Relaxed surfaces of Y2Cu15 (R-3m)

Miller indices refer to the conventional cell with roughly a = 5.0 Å, c = 32.3 Å. A slab's termination, or an adsorbate's site, needn't be the most stable one. Unless it was free, the lattice is the bulk crystal's, which may come from another functional.

A (0001) slab (15 Cu and 2 Y atoms), relaxed in r2SCAN:
17
Lattice="4.9751 0 0 -2.4876 4.3086 0 0 0 24.7567" pbc="T T F"
Cu 0 0 7.627
Cu 2.488 0 8.33
Cu -1.244 2.154 8.33
Cu 1.244 2.154 8.33
Y 0 0 10.323
Cu 2.488 1.436 10.364
Cu 0 2.872 10.364
Cu 2.488 0 12.378
Cu -1.244 2.154 12.378
Cu 1.244 2.154 12.378
Y 0 0 14.434
Cu 2.488 1.436 14.392
Cu 0 2.872 14.392
Cu 2.488 0 16.427
Cu -1.244 2.154 16.427
Cu 1.244 2.154 16.427
Cu 0 0 17.13

A (10-11) slab (45 Cu and 6 Y atoms), relaxed in r2SCAN with the first 17 atoms held:
51
Lattice="4.9751 0 0 -2.4876 10.8526 0 0 0 27.5853" pbc="T T F"
Cu 2.488 5.257 11.921
Cu 0 4.628 11.983
Y 2.488 2.526 12.285
Cu 0 0.57 12.546
Y 0 9.467 12.808
Cu 2.488 7.365 13.11
Cu 0 6.736 13.172
Cu 0 2.79 13.699
Cu 1.262 4.917 14.15
Cu 3.713 4.917 14.15
Cu 2.488 9.592 14.24
Cu 1.244 0.855 14.682
Cu 3.731 0.855 14.682
Cu 2.488 2.971 15.124
Cu -1.262 7.646 15.213
Cu 1.262 7.646 15.213
Cu 0 9.773 15.665
Cu 2.488 3.936 7.781
Cu 0 4.807 7.803
Y 0 1.991 8.089
Cu 2.488 0.017 8.328
Y 2.488 8.898 8.595
Cu 2.488 6.132 8.804
Cu 0 6.93 8.809
Cu 2.488 2.194 9.464
Cu 1.237 4.342 9.895
Cu 3.738 4.342 9.895
Cu 0 9.048 9.987
Cu 1.224 0.284 10.401
Cu 3.751 0.284 10.401
Cu 0 2.399 10.85
Cu -1.236 7.071 10.907
Cu 1.236 7.071 10.907
Cu 2.488 9.204 11.384
Cu 0 5.807 16.163
Cu 2.488 5.084 16.3
Y 0 3.067 16.619
Cu 2.488 1.135 16.855
Y 2.488 10.037 17.114
Cu 2.488 7.252 17.331
Cu 0 7.93 17.336
Cu 2.488 3.412 18.298
Cu -1.198 5.546 18.416
Cu 1.198 5.546 18.416
Cu 0 10.144 18.794
Cu 1.205 1.392 18.921
Cu 3.77 1.392 18.921
Cu 0 3.546 19.269
Cu -1.284 8.105 19.317
Cu 1.284 8.105 19.317
Cu 2.488 10.234 19.791

A (01-12) slab (90 Cu and 12 Y atoms), relaxed in r2SCAN:
102
Lattice="9.9503 0 0 0 11.134 0 0 0 27.7883" pbc="T T F"
Cu 7.462 0.11 7.744
Y 5.002 1.936 8.283
Y 9.919 1.939 8.28
Cu 7.461 8.797 8.544
Cu 2.487 8.754 8.638
Cu 2.487 3.993 8.701
Cu 7.461 4.046 8.72
Cu 1.298 6.588 8.806
Cu 3.676 6.585 8.804
Cu 6.273 6.609 8.805
Cu 8.651 6.612 8.805
Cu 4.977 4.575 9.021
Cu 9.946 4.577 9.011
Cu 2.485 1.604 9.518
Cu 7.462 1.632 9.58
Cu 0.016 8.511 9.603
Cu 4.957 8.513 9.593
Cu 1.272 10.621 9.709
Cu 3.702 10.622 9.709
Cu 6.211 10.603 9.708
Cu 8.711 10.601 9.708
Cu 2.491 5.393 10.675
Cu 7.459 5.426 10.684
Cu 1.228 3.33 10.797
Cu 3.743 3.324 10.801
Cu 6.206 3.351 10.816
Cu 8.719 3.354 10.811
Cu 0 6.172 10.834
Cu 4.974 6.182 10.837
Cu 4.989 1.192 10.962
Cu 9.936 1.195 10.951
Y 2.488 8.118 11.278
Y 7.459 8.148 11.25
Cu 0 9.977 11.77
Cu 4.973 9.969 11.765
Y 2.482 0.784 12.295
Y 7.468 0.793 12.339
Cu 4.981 7.694 12.74
Cu 9.943 7.699 12.717
Cu 0 2.814 12.844
Cu 4.974 2.83 12.85
Cu 1.226 5.545 12.857
Cu 3.753 5.54 12.861
Cu 6.195 5.533 12.857
Cu 8.726 5.537 12.853
Cu 2.486 3.476 13.024
Cu 7.463 3.479 13.048
Cu 0.008 0.462 13.725
Cu 4.966 0.466 13.702
Cu 1.245 9.461 13.894
Cu 3.731 9.467 13.894
Cu 6.218 9.472 13.895
Cu 8.707 9.467 13.894
Cu 2.496 7.333 14.087
Cu 7.454 7.337 14.063
Cu 0 4.321 14.74
Cu 4.977 4.324 14.765
Cu 1.268 2.266 14.931
Cu 3.71 2.26 14.927
Cu 6.237 2.254 14.931
Cu 8.687 2.263 14.936
Cu 2.488 4.969 14.938
Cu 7.463 4.985 14.945
Cu 2.482 0.105 15.048
Cu 7.47 0.1 15.071
Y 9.945 7.007 15.449
Y 4.981 7.015 15.493
Cu 2.489 8.965 16.023
Cu 7.463 8.956 16.018
Y 0.003 10.785 16.538
Y 4.975 10.815 16.511
Cu 2.474 6.607 16.826
Cu 7.477 6.605 16.837
Cu 2.489 1.617 16.951
Cu 7.462 1.627 16.954
Cu 1.257 4.448 16.973
Cu 8.694 4.445 16.977
Cu 3.719 4.475 16.987
Cu 6.234 4.469 16.991
Cu 0.004 2.373 17.105
Cu 4.972 2.406 17.113
Cu 1.252 8.33 18.08
Cu 3.761 8.311 18.079
Cu 6.191 8.313 18.079
Cu 8.702 8.332 18.08
Cu 0.001 6.167 18.208
Cu 2.506 10.421 18.195
Cu 7.447 10.422 18.185
Cu 4.978 6.196 18.271
Cu 2.486 3.225 18.767
Cu 7.467 3.223 18.777
Cu 1.189 1.19 18.983
Cu 3.787 1.214 18.984
Cu 6.165 1.212 18.983
Cu 8.762 1.187 18.983
Cu 0.002 3.753 19.069
Cu 4.976 3.807 19.087
Cu 0.002 10.137 19.244
Cu 4.976 10.179 19.151
Y 2.461 5.863 19.505
Y 7.494 5.861 19.508
Cu 0.001 7.69 20.045
